Relaxed surfaces of AlLiZr6I12 (R-3)

Miller indices refer to the conventional cell with roughly a = 14.8 Å, c = 10.1 Å. A slab's termination, or an adsorbate's site, needn't be the most stable one. Unless it was free, the lattice is the bulk crystal's, which may come from another functional.

A (11-20) slab (1 Al, 12 I, 1 Li and 6 Zr atoms), relaxed in r2SCAN+rVV10:
20
Lattice="9.1904 0 0 3.7594 9.4614 0 0 0 23.081" pbc="T T F"
I 5.437 5.112 7.54
I 9.19 3.629 8.56
I 8.233 7.651 9.23
Zr 6.501 3.26 9.548
I 3.759 2.228 9.855
Zr 5.657 6.54 10.074
I 2.721 6.184 10.438
I 7.383 0.795 10.944
Zr 8.853 5.311 10.943
Li 4.595 0 11.54
Al 6.475 4.731 11.54
Zr 4.097 4.151 12.137
I 5.567 8.666 12.137
I 10.229 3.278 12.643
Zr 7.293 2.921 13.007
I 9.191 7.233 13.226
Zr 6.449 6.202 13.533
I 4.717 1.81 13.851
I 3.759 5.832 14.521
I 7.513 4.349 15.541

A (11-20) slab with CO added as an adsorbate (1 Al, 1 C, 12 I, 1 Li, 1 O and 6 Zr atoms), relaxed in r2SCAN+rVV10 with the first 13 atoms held:
22
Lattice="9.1904 0 0 3.7594 9.4614 0 0 0 23.081" pbc="T T F"
I 5.437 5.112 6.29
I 9.19 3.629 7.31
I 8.233 7.651 7.98
Zr 6.501 3.26 8.298
I 3.759 2.228 8.605
Zr 5.657 6.54 8.824
I 2.721 6.184 9.188
I 7.383 0.795 9.694
Zr 8.853 5.311 9.693
Li 4.595 0 10.29
Al 6.475 4.731 10.29
Zr 4.097 4.151 10.887
I 5.567 8.666 10.887
I 10.225 3.288 11.342
Zr 7.28 2.882 11.839
I 9.212 7.243 11.967
Zr 6.477 6.219 12.284
I 4.64 1.848 12.623
C 8.058 1.146 13.092
I 3.766 5.867 13.24
O 8.444 0.264 13.702
I 7.482 4.432 14.326

A (11-20) slab with CO added as an adsorbate (1 Al, 1 C, 12 I, 1 Li, 1 O and 6 Zr atoms), relaxed in r2SCAN+rVV10 with the first 13 atoms held:
22
Lattice="9.1904 0 0 3.7594 9.4614 0 0 0 23.081" pbc="T T F"
I 5.437 5.112 6.29
I 9.19 3.629 7.31
I 8.233 7.651 7.98
Zr 6.501 3.26 8.298
I 3.759 2.228 8.605
Zr 5.657 6.54 8.824
I 2.721 6.184 9.188
I 7.383 0.795 9.694
Zr 8.853 5.311 9.693
Li 4.595 0 10.29
Al 6.475 4.731 10.29
Zr 4.097 4.151 10.887
I 5.567 8.666 10.887
I 10.228 3.265 11.359
Zr 7.297 2.908 11.758
I 9.229 7.213 11.946
Zr 6.461 6.226 12.353
I 4.716 1.806 12.598
I 3.735 5.782 13.256
C 6.535 7.642 14.135
I 7.554 4.268 14.281
O 6.588 8.365 15.013

A (11-20) slab with CO added as an adsorbate (1 Al, 1 C, 12 I, 1 Li, 1 O and 6 Zr atoms), relaxed in r2SCAN+rVV10 with the first 13 atoms held:
22
Lattice="9.1904 0 0 3.7594 9.4614 0 0 0 23.081" pbc="T T F"
I 5.437 5.112 6.29
I 9.19 3.629 7.31
I 8.233 7.651 7.98
Zr 6.501 3.26 8.298
I 3.759 2.228 8.605
Zr 5.657 6.54 8.824
I 2.721 6.184 9.188
I 7.383 0.795 9.694
Zr 8.853 5.311 9.693
Li 4.595 0 10.29
Al 6.475 4.731 10.29
Zr 4.097 4.151 10.887
I 5.567 8.666 10.887
I 10.238 3.301 11.373
Zr 7.291 2.901 11.781
I 9.207 7.243 11.977
Zr 6.473 6.206 12.278
I 4.68 1.831 12.617
O 8.161 1.028 13.155
I 3.774 5.856 13.256
C 8.68 0.209 13.749
I 7.498 4.383 14.31
